Relaxed structures from a DFT study of randomly placed interstitial N atoms in NiSi (Pnma); 3.1 per 100 lattice sites

They can include metastable forms, forms that only their symmetry keeps from distorting, and reference structures, such as a clean host or a free molecule. Many lattices were held, and may come from another functional. Learned potentials proposed many of the starting structures, and made any amorphous part.

A periodic cell (6 N, 96 Ni and 96 Si atoms), relaxed in PBEsol with the lattice free:
198
Lattice="-0.0083 6.9463 -10.9746 -10.146 -6.9325 -5.4864 -10.1452 6.94 5.4759" pbc="T T T"
Ni -10.188 -0.868 -14.838
Si -11.777 0.861 -14.254
Si -13.591 2.534 -13.231
Si -8.508 2.602 -13.225
Ni -10.089 0.837 -12.725
Ni -15.188 4.061 -12.579
Ni -5.02 4.091 -12.611
Ni -10.074 4.295 -12.631
Ni -12.626 0.828 -12.028
Ni -7.584 0.88 -12.037
Ni -7.54 4.292 -11.969
Ni -12.609 4.196 -11.935
Si -11.036 -0.865 -11.489
Si -11.03 2.533 -11.468
Si -16.144 6.041 -11.498
Si -6.016 6.086 -11.52
Si -6.017 2.531 -11.419
Si -11.038 6.009 -11.442
Si -9.232 -2.555 -10.519
Si -14.301 0.831 -10.485
Si -9.27 0.888 -10.49
Si -14.307 4.227 -10.403
Si -9.242 4.323 -10.44
Si -4.142 4.27 -10.445
Ni -12.713 -0.874 -9.956
Ni -7.692 -0.765 -9.956
Ni -17.82 6.071 -9.995
Ni -12.782 6.057 -10.008
Ni -7.666 6.08 -9.97
Ni -2.605 6.082 -10.011
Ni -12.72 2.513 -9.927
Ni -7.7 2.594 -9.92
Ni -5.121 6.068 -9.37
Ni -10.191 -4.267 -9.295
Ni -10.184 -0.857 -9.265
Ni -15.284 6.054 -9.347
Ni -10.224 6.061 -9.273
Ni -15.273 2.527 -9.195
Ni -10.215 2.593 -9.235
Ni -5.143 2.604 -9.22
Si -16.85 4.333 -8.757
Si -11.814 4.323 -8.802
Si -6.723 4.35 -8.765
Si -1.631 4.354 -8.766
Si -16.863 7.823 -8.796
Si -11.793 7.803 -8.808
Si -6.703 7.795 -8.761
Si -11.765 -2.565 -8.71
Si -11.741 0.827 -8.706
Si -6.742 0.927 -8.673
Si -13.572 -0.883 -7.752
Si -18.649 6.076 -7.785
Si -13.606 6.09 -7.794
Si -8.523 6.082 -7.777
Si -3.446 6.07 -7.801
Si -13.571 9.521 -7.796
Si -8.521 9.475 -7.769
Si -8.506 -0.801 -7.705
Si -13.565 2.532 -7.723
Si -8.55 2.631 -7.704
Si -3.445 2.635 -7.712
Ni -10.126 4.403 -7.255
Ni -5.032 4.37 -7.253
Ni -15.178 7.826 -7.288
Ni -10.098 7.79 -7.259
Ni -10.065 -2.565 -7.219
Ni -15.163 0.785 -7.235
Ni -15.162 4.358 -7.197
Ni -5.021 7.74 -7.235
Ni -10.091 0.835 -7.107
Ni -5.044 0.948 -7.144
Ni -10.088 11.035 -7.144
Ni -12.622 4.324 -6.646
Ni -7.579 4.38 -6.556
Ni -2.483 4.384 -6.554
Ni -12.637 7.816 -6.593
Ni -12.651 -2.603 -6.506
Ni -7.512 -2.561 -6.538
Ni -12.581 0.811 -6.501
Ni -7.584 0.925 -6.475
Ni -17.667 4.373 -6.527
Ni -7.563 7.775 -6.536
Ni -12.581 11.189 -6.516
Ni -7.523 11.153 -6.497
Si -16.156 2.522 -6.107
Si -11.048 2.633 -6.078
Si -11.066 -0.934 -5.954
Si -6.016 2.679 -5.99
Si -11.081 6.144 -6.016
Si -5.983 6.06 -5.994
Si -16.142 6.169 -6.036
Si -11.054 13.022 -6.019
Si -11.036 -4.237 -5.939
Si -5.987 -0.764 -5.935
Si -11.039 9.445 -5.942
Si -5.979 9.397 -5.916
Si -14.29 0.747 -5.066
Si -9.284 4.458 -5.074
Si -14.327 7.895 -5.067
Si -9.21 -6.018 -4.963
Si -14.364 -2.636 -5.001
Si -9.198 -2.633 -5.012
Si -4.168 0.965 -4.958
Si -14.601 4.337 -5.037
Si -4.179 4.375 -5.035
Si -9.235 7.82 -5.009
Si -9.209 11.199 -4.957
Si -9.205 0.884 -4.918
N -12.926 4.464 -4.722
Ni -12.731 -4.323 -4.45
Ni -7.641 -4.314 -4.474
Ni -12.773 2.511 -4.473
Ni -17.848 2.597 -4.537
Ni -7.719 2.707 -4.469
Ni -2.591 2.718 -4.486
Ni -7.681 6.075 -4.479
Ni -12.781 -0.997 -4.401
Ni -7.657 -0.873 -4.407
Ni -12.718 6.404 -4.371
Ni -12.722 9.533 -4.445
Ni -7.649 9.489 -4.412
Ni -15.274 2.343 -3.929
Ni -10.236 2.878 -3.889
Ni -10.169 -1.073 -3.76
Ni -15.351 -0.877 -3.833
Ni -5.155 -0.74 -3.798
Ni -5.164 2.689 -3.801
Ni -10.216 6.144 -3.79
Ni -5.128 6.062 -3.79
Ni -15.285 6.327 -3.8
Ni -10.183 -4.341 -3.746
Ni -10.166 9.523 -3.733
N -10.314 0.91 -3.523
N -15.439 4.306 -3.498
Si -12.027 0.839 -3.292
Si -16.929 0.92 -3.262
Si -6.803 0.984 -3.278
Si -1.654 1.01 -3.277
Si -17.15 4.38 -3.305
Si -11.807 4.447 -3.297
Si -11.757 -2.69 -3.181
Si -6.678 -2.643 -3.228
Si -6.731 4.383 -3.231
Si -6.725 7.75 -3.227
Si -11.74 7.917 -3.134
Si -18.646 2.642 -2.261
Si -3.469 2.67 -2.28
Si -8.55 6.074 -2.257
Si -8.43 -0.946 -2.195
Si -13.604 2.601 -2.208
Si -8.572 2.685 -2.24
Si -13.566 6.269 -2.177
Si -8.484 9.539 -2.201
Si -13.331 -0.976 -2.118
Si -3.141 -0.86 -2.143
N -15.05 -0.905 -1.944
N -4.859 -0.897 -1.917
Ni -10.075 11.31 -1.773
Ni -20.24 1.114 -1.682
Ni -15.169 1.058 -1.658
Ni -5.057 1.075 -1.733
Ni -10.135 4.388 -1.713
Ni -5.04 4.379 -1.724
Ni -10.068 7.84 -1.665
Ni -10.034 0.763 -1.634
Ni -15.107 4.53 -1.629
Ni -7.567 0.894 -1.069
Ni -12.645 4.392 -1.117
Ni -17.658 0.938 -1.028
Ni -12.559 0.869 -1.042
Ni -2.447 0.978 -1.041
Ni -7.585 4.366 -1.014
Ni -7.584 7.754 -1.021
Ni -12.598 7.917 -0.941
Si -11.029 2.618 -0.557
Si -16.082 2.716 -0.504
Si -6.014 2.656 -0.503
Si -11.079 6.108 -0.492
Si -6.024 6.055 -0.489
Si -11.027 9.622 -0.52
Si -9.245 0.837 0.5
Si -14.286 0.901 0.516
Si -4.151 0.915 0.481
Si -9.275 4.329 0.494
Si -14.292 4.403 0.518
Si -9.259 7.803 0.523
Ni -12.73 2.608 0.951
Ni -7.695 2.565 0.996
Ni -7.714 6.035 1.095
Ni -12.759 6.111 1.092
Ni -15.259 2.633 1.672
Ni -10.206 2.574 1.659
Ni -5.135 2.574 1.701
Ni -10.263 6.076 1.666
Si -6.72 4.219 2.242
Si -11.784 4.257 2.216
Si -8.229 6.024 3.337
N -9.947 6.069 3.554

A periodic cell (6 N, 96 Ni and 96 Si atoms), relaxed in PBEsol with the lattice free:
198
Lattice="0.0025 0.0025 -10.9957 -10.1702 -10.3662 0.0044 -10.1639 10.3596 0.0001" pbc="T T T"
Si -9.252 7.767 -10.556
Si -4.156 -2.516 -10.483
Si -19.377 0.848 -10.518
Si -9.319 0.87 -10.502
Si -4.167 0.905 -10.536
Si -9.293 4.33 -10.521
Si -4.169 4.255 -10.517
Si -9.232 -6.055 -10.445
Si -14.322 -2.773 -10.441
Si -9.289 -2.572 -10.445
Si -14.311 0.839 -10.419
Si -14.335 4.473 -10.423
Ni -12.818 2.659 -10.096
Ni -12.732 -4.458 -9.956
Ni -17.822 -0.937 -10.049
Ni -7.714 -0.79 -9.997
Ni -2.584 -0.781 -10.006
Ni -7.701 2.568 -9.994
Ni -2.562 2.577 -9.963
Ni -7.652 -7.781 -9.898
Ni -12.78 -0.932 -9.917
Ni -7.728 5.991 -9.9
Ni -12.733 6.135 -9.934
Ni -7.686 -4.236 -9.842
Ni -15.265 -0.967 -9.381
Ni -15.325 2.621 -9.371
Ni -10.253 6.098 -9.363
Ni -10.216 9.505 -9.356
Ni -10.175 -7.804 -9.27
Ni -10.191 -4.353 -9.254
Ni -10.306 -0.858 -9.256
Ni -5.109 -0.777 -9.295
Ni -10.244 2.618 -9.341
Ni -5.135 2.567 -9.282
Ni -15.346 -4.45 -9.224
Ni -5.138 -4.178 -9.176
Si -16.837 0.768 -8.854
Si -11.829 0.933 -8.866
Si -6.661 -6.001 -8.806
Si -11.809 -2.699 -8.782
Si -16.861 -2.627 -8.761
Si -11.81 4.307 -8.807
Si -11.816 7.898 -8.758
Si -11.753 -6.108 -8.704
Si -6.706 -2.431 -8.747
Si -6.726 0.881 -8.74
Si -1.594 0.873 -8.738
Si -6.748 4.221 -8.72
Si -18.687 -0.967 -7.889
Si -13.62 2.672 -7.89
Si -13.616 -4.474 -7.776
Si -3.406 -0.769 -7.774
Si -8.602 -0.739 -7.827
Si -8.549 2.57 -7.8
Si -3.439 2.569 -7.768
Si -8.526 -7.88 -7.722
Si -8.553 -4.244 -7.694
Si -13.64 -0.971 -7.718
Si -13.544 6.134 -7.748
Si -8.285 6.011 -7.65
N -9.999 6.035 -7.46
Ni -15.129 0.781 -7.346
Ni -15.125 4.36 -7.268
Ni -10.083 -9.531 -7.202
Ni -10.075 -6.084 -7.172
Ni -15.184 -2.701 -7.208
Ni -10.135 -2.629 -7.209
Ni -4.984 -2.405 -7.23
Ni -10.158 0.948 -7.244
Ni -5.034 0.875 -7.215
Ni -5.04 4.241 -7.205
Ni -10.141 8.004 -7.164
Ni -10.168 4.071 -7.144
Ni -17.708 0.551 -6.688
Ni -12.685 1.084 -6.706
Ni -7.568 -6.063 -6.578
Ni -12.689 -2.847 -6.593
Ni -7.638 -2.27 -6.596
Ni -12.673 4.355 -6.566
Ni -12.621 -6.14 -6.508
Ni -17.683 -2.573 -6.523
Ni -2.477 -2.506 -6.532
Ni -7.615 0.899 -6.521
Ni -2.46 0.898 -6.513
Ni -7.568 4.197 -6.498
N -7.42 -4.218 -6.26
N -12.598 -0.843 -6.227
N -17.587 2.46 -6.227
Si -5.694 -4.217 -6.089
Si -10.879 -0.835 -6.053
Si -15.856 2.55 -6.125
Si -11.112 6.059 -6.054
Si -11.007 -7.826 -5.967
Si -11.058 -4.365 -5.99
Si -16.066 -0.91 -6.04
Si -5.982 2.546 -5.953
Si -5.987 5.957 -5.986
Si -6.005 -0.78 -5.94
Si -0.908 -0.796 -5.912
Si -11.158 2.569 -5.898
Si -14.277 0.847 -5.072
Si -14.32 -6.114 -5.003
Si -14.377 -2.723 -4.956
Si -9.301 -2.547 -4.969
Si -4.171 -2.471 -5.003
Si -19.323 0.789 -4.988
Si -9.302 0.906 -4.983
Si -4.161 0.885 -4.999
Si -9.286 4.226 -4.965
Si -14.341 4.349 -4.98
Si -9.223 7.827 -4.987
Si -9.355 -6.044 -4.925
Ni -2.544 2.569 -4.456
Ni -7.726 5.974 -4.537
Ni -12.775 6.114 -4.5
Ni -12.739 -4.407 -4.447
Ni -7.737 -4.305 -4.373
Ni -17.791 -0.925 -4.447
Ni -7.731 -0.827 -4.43
Ni -2.594 -0.81 -4.434
Ni -12.839 2.612 -4.382
Ni -7.691 2.559 -4.44
Ni -7.7 -7.571 -4.337
Ni -12.846 -1.02 -4.298
Ni -15.328 -0.786 -3.895
Ni -15.373 2.5 -3.91
Ni -10.232 6.057 -3.888
Ni -10.171 -7.848 -3.764
Ni -15.319 -4.434 -3.781
Ni -10.216 -4.304 -3.751
Ni -5.159 -4.235 -3.837
Ni -10.302 -0.837 -3.79
Ni -5.129 2.565 -3.763
Ni -5.144 -0.807 -3.749
Ni -10.293 2.565 -3.715
Ni -10.181 9.517 -3.725
Si -16.866 -2.717 -3.285
Si -16.991 0.877 -3.315
Si -11.835 4.399 -3.264
Si -11.788 7.807 -3.265
Si -11.74 -6.097 -3.224
Si -6.684 -5.911 -3.162
Si -11.805 -2.711 -3.191
Si -6.743 -2.538 -3.219
Si -11.877 0.84 -3.239
Si -6.747 0.867 -3.211
Si -1.596 0.87 -3.212
Si -6.753 4.281 -3.249
Si -13.599 -4.44 -2.258
Si -3.429 2.58 -2.266
Si -8.563 6.008 -2.316
Si -13.614 6.149 -2.295
Si -8.479 -7.731 -2.182
Si -8.552 -4.275 -2.186
Si -18.633 -0.906 -2.23
Si -8.591 -0.845 -2.247
Si -3.442 -0.822 -2.238
Si -8.577 2.57 -2.245
Si -13.345 -0.977 -2.102
Si -13.368 2.658 -2.135
N -15.073 -0.997 -1.989
N -15.101 2.72 -2.002
Ni -10.094 7.778 -1.765
Ni -10.058 -9.498 -1.709
Ni -10.07 -6.081 -1.686
Ni -10.127 -2.593 -1.672
Ni -5.05 -2.518 -1.702
Ni -10.166 0.847 -1.708
Ni -15.206 0.857 -1.661
Ni -5.037 0.88 -1.722
Ni -5.052 4.247 -1.723
Ni -10.139 4.348 -1.75
Ni -15.226 -2.958 -1.613
Ni -15.222 4.672 -1.574
Ni -7.572 7.673 -1.07
Ni -12.624 -6.109 -1.015
Ni -7.562 -5.966 -0.955
Ni -12.615 -2.771 -0.953
Ni -7.615 -2.525 -0.992
Ni -12.626 0.848 -0.98
Ni -17.695 0.852 -1.048
Ni -7.621 0.868 -1.025
Ni -2.467 0.896 -1.031
Ni -7.625 4.291 -1.045
Ni -12.646 4.474 -1.014
Ni -12.649 7.821 -1.04
Si -16.175 -1.017 -0.55
Si -11.026 -7.8 -0.473
Si -11.015 -4.393 -0.459
Si -11.088 -0.898 -0.46
Si -6.008 -0.812 -0.489
Si -0.89 -0.843 -0.546
Si -11.069 2.634 -0.535
Si -6.024 2.569 -0.503
Si -16.211 2.682 -0.535
Si -11.058 6.104 -0.523
Si -6.036 -4.142 -0.368
Si -6.048 5.885 -0.407

A periodic cell (6 N, 96 Ni and 96 Si atoms), relaxed in PBEsol with the lattice free:
198
Lattice="5.061 0.0054 -10.9441 10.1305 6.9459 5.4726 5.065 -13.8986 0.0083" pbc="T T T"
Si 5.986 -2.589 -10.392
Ni 7.536 -7.802 -9.955
Ni 7.548 -4.334 -9.887
Ni 7.533 -0.844 -9.936
Ni 10.034 -11.277 -9.298
Ni 5.005 -0.591 -9.322
Ni 10.072 -7.818 -9.221
Ni 10.051 -4.34 -9.218
Si 8.499 0.901 -8.77
Si 8.49 -9.535 -8.735
Si 8.506 -6.095 -8.707
Si 8.462 -2.578 -8.73
Si 11.699 -11.373 -7.862
Si 11.702 -0.784 -7.822
Si 11.721 -7.91 -7.682
Si 6.696 -7.813 -7.745
Si 6.751 -4.425 -7.67
Si 11.695 -4.28 -7.68
Si 6.69 -0.807 -7.706
Ni 15.323 -9.614 -7.256
Ni 10.158 -9.56 -7.188
Ni 15.313 -6.106 -7.216
Ni 10.148 -2.588 -7.193
Ni 10.155 0.858 -7.199
Ni 10.175 -6.083 -7.148
Ni 5.156 -2.737 -7.097
Ni 5.122 0.858 -7.106
Ni 12.681 -9.858 -6.659
Ni 12.674 -2.327 -6.633
Ni 7.682 0.973 -6.594
Ni 7.649 -9.514 -6.507
Ni 7.675 -6.135 -6.48
Ni 12.679 -6.112 -6.533
Ni 7.638 -2.597 -6.535
Ni 12.669 0.852 -6.529
Ni 12.746 4.343 -6.481
N 12.82 -7.956 -6.19
N 12.805 -4.259 -6.229
Si 14.552 -7.873 -6.058
Si 9.253 -7.84 -5.955
Si 14.524 -4.376 -5.981
Si 9.215 -4.32 -5.98
Si 4.191 -0.936 -5.96
Si 9.169 -0.896 -5.982
Si 14.28 -0.803 -6.003
Si 9.285 2.638 -5.991
Si 9.233 -11.232 -5.945
Si 14.229 2.612 -5.924
Si 11.058 -9.555 -4.967
Si 16.105 -6.067 -4.951
Si 5.967 -2.69 -4.952
Si 11.019 -2.554 -4.977
Si 10.958 0.809 -4.999
Si 16.139 0.895 -4.967
Si 11.042 4.276 -5.001
Si 5.988 -9.508 -4.949
Si 5.987 -6.102 -4.946
Si 10.895 -6.063 -4.902
Si 16.141 -2.617 -4.946
Si 5.687 0.864 -4.865
N 7.408 0.818 -4.705
Ni 17.682 -4.337 -4.453
Ni 2.458 -0.897 -4.485
Ni 7.553 -11.231 -4.405
Ni 7.567 -7.797 -4.414
Ni 17.622 -7.759 -4.406
Ni 7.564 -4.4 -4.417
Ni 12.593 -0.873 -4.436
Ni 12.55 2.488 -4.444
Ni 7.529 2.772 -4.397
Ni 12.576 -7.608 -4.305
Ni 12.543 -4.403 -4.334
Ni 7.524 -1.131 -4.338
Ni 15.082 -7.895 -3.883
Ni 15.124 -4.318 -3.767
Ni 10.036 -0.885 -3.752
Ni 15.146 -0.878 -3.836
Ni 10.061 2.568 -3.792
Ni 10.031 -11.225 -3.711
Ni 5.01 -7.8 -3.725
Ni 10.09 -7.846 -3.735
Ni 5.024 -4.375 -3.728
Ni 10.074 -4.292 -3.741
Ni 4.96 -0.967 -3.74
Ni 15.141 2.431 -3.727
N 15.009 4.41 -3.509
Si 3.393 0.859 -3.28
Si 8.501 0.854 -3.275
Si 13.289 4.28 -3.312
Si 8.492 -9.508 -3.194
Si 13.535 -9.532 -3.221
Si 8.533 -6.087 -3.191
Si 18.614 -6.009 -3.187
Si 8.495 -2.692 -3.153
Si 3.399 -2.645 -3.236
Si 13.539 -2.598 -3.221
Si 13.567 0.81 -3.201
Si 13.598 -5.991 -3.103
Si 1.617 -0.889 -2.253
Si 6.712 -11.249 -2.203
Si 6.707 -7.802 -2.206
Si 11.782 -7.77 -2.168
Si 6.702 -4.368 -2.193
Si 11.745 -4.334 -2.158
Si 16.838 -4.283 -2.236
Si 6.659 -0.959 -2.172
Si 11.74 -0.884 -2.244
Si 11.744 2.51 -2.229
Si 6.665 2.661 -2.194
Si 17.101 -7.765 -2.123
N 15.379 -7.758 -1.975
Ni 5.124 0.842 -1.791
Ni 5.134 -9.525 -1.691
Ni 10.19 -9.51 -1.677
Ni 5.142 -6.072 -1.676
Ni 10.191 -6.079 -1.654
Ni 5.098 -2.645 -1.699
Ni 10.186 -2.623 -1.675
Ni 15.242 -2.547 -1.717
Ni 10.161 0.832 -1.731
Ni 15.265 0.812 -1.679
Ni 10.193 4.149 -1.677
Ni 15.257 -5.803 -1.554
Ni 2.613 0.866 -1.096
Ni 7.627 0.862 -1.122
Ni 12.765 4.261 -1.056
Ni 7.667 -9.524 -0.992
Ni 12.728 -9.522 -1.012
Ni 7.659 -6.087 -0.967
Ni 2.652 -6.008 -0.988
Ni 17.815 -5.98 -0.956
Ni 7.656 -2.661 -0.953
Ni 2.565 -2.604 -1.02
Ni 12.696 -2.566 -1.001
Ni 12.711 0.818 -1.01
Ni 12.723 -6.048 -0.939
Si 9.265 -11.298 -0.57
Si 4.15 -0.876 -0.557
Si 4.206 -7.803 -0.475
Si 14.295 -7.804 -0.533
Si 9.227 -4.36 -0.451
Si 4.184 -4.328 -0.465
Si 9.215 -0.875 -0.538
Si 14.304 2.515 -0.46
Si 9.198 2.555 -0.504
Si 9.228 -7.806 -0.445
Si 14.276 -4.212 -0.419
Si 14.288 -0.87 -0.447
Si 5.993 -12.974 0.396
Si 5.955 0.871 0.428
Si 5.971 -9.549 0.505
Si 11.03 -9.538 0.511
Si 5.961 -6.084 0.541
Si 5.943 -2.612 0.515
Si 11.01 -2.599 0.519
Si 11.014 0.881 0.464
Si 11.061 4.273 0.507
Si 11.027 -6.089 0.572
Si 16.129 -6.003 0.601
Ni 7.558 -11.318 0.917
Ni 12.639 -7.833 1.033
Ni 12.589 -4.312 1.048
Ni 7.515 -0.821 0.953
Ni 7.519 2.628 0.988
Ni 12.61 2.565 1.028
Ni 7.544 -7.833 1.099
Ni 7.526 -4.362 1.103
Ni 12.58 -0.855 1.072
Ni 15.169 -7.836 1.638
Ni 4.971 -0.852 1.643
Ni 10.031 -0.826 1.619
Ni 10.064 -4.329 1.739
Ni 5.038 2.582 1.65
Ni 10.067 2.585 1.701
Ni 10.078 -7.846 1.76
Ni 15.154 -4.275 1.757
Si 8.49 -2.569 2.146
Si 8.531 -9.638 2.154
Si 8.548 -6.093 2.194
Si 13.582 -6.072 2.181
Si 13.578 -2.603 2.241
Si 8.452 0.923 2.195
Si 8.537 4.326 2.222
Si 13.581 0.893 2.262
Si 11.838 -7.84 3.212
Si 11.794 -4.346 3.23
Si 6.706 2.58 3.218
Si 11.768 2.627 3.235
Si 12.056 -0.848 3.319
N 10.338 -0.818 3.505
Ni 15.264 -6.076 3.679
Ni 10.232 -2.724 3.782
Ni 10.15 1.097 3.801
Ni 10.166 4.352 3.843
Ni 12.72 -6.072 4.419
Ni 12.78 -2.65 4.469
Si 14.313 -4.368 4.918
Si 9.201 6.149 4.93
